Relaxed structures: I41/amd Sn(100) on P63/mmc La(0001)

2 cells of Sn(100) on 3 of La(0001), with [01-1] along [1-100]; the film is strained by +2.0% and −3.6% in the plane and +1.5% along its normal. The learned potential PET-MAD placed the film on the substrate, for up to three pairs of terminations. DFT then relaxed up to 6 Å on each side of the interface, with the rest of the substrate held and the rest of the film rigid, and the same atoms of each slab alone.

The interface (La12Sn16), relaxed in r2SCAN+rVV10:
28
Lattice="0 6.4957 0 -5.6254 -3.2478 0 0 0 33.6" pbc="T T F"
La -5.621 -1.089 6.526
La -3.746 2.159 6.526
La -1.871 5.407 6.526
La -3.738 -0.012 9.295
La -5.613 3.236 9.295
La -1.863 3.236 9.295
La -1.908 1.206 12.24
La -0.152 4.222 12.241
La -3.66 4.229 12.254
La -0.016 0.035 14.845
La -3.798 -0.037 14.854
La -1.919 3.188 16.285
Sn -1.882 -0.064 17.519
Sn -4.715 1.596 17.507
Sn -4.641 -1.632 17.613
Sn -2.379 2.314 19.534
Sn -0.83 4.87 19.944
Sn -5.115 -1.266 20.483
Sn -2.759 0.113 21.482
Sn -4.298 2.814 21.902
Sn -3.082 0.088 24.424
Sn -0.269 1.712 24.424
Sn -5.595 1.886 24.425
Sn -2.783 3.51 24.425
Sn -2.827 0.239 27.389
Sn -0.014 1.863 27.389
Sn -3.034 3.366 27.392
Sn -0.221 4.99 27.392

The strained slab of I41/amd Sn(100) alone (Sn16), relaxed in r2SCAN+rVV10:
16
Lattice="0 6.4957 0 -5.6254 -3.2478 0 0 0 22.4" pbc="T T F"
Sn -2.808 -0.116 6.736
Sn -0.01 1.513 6.736
Sn -2.889 3.125 6.736
Sn -0.062 4.739 6.736
Sn -5.609 -1.695 9.701
Sn -2.809 -0.07 9.701
Sn -2.89 3.072 9.701
Sn -0.087 4.705 9.701
Sn -2.998 -0.21 12.685
Sn -0.185 1.414 12.685
Sn -5.511 1.587 12.686
Sn -2.699 3.211 12.686
Sn -5.555 -1.684 15.65
Sn -2.743 -0.06 15.65
Sn -2.95 3.067 15.653
Sn -0.137 4.691 15.653
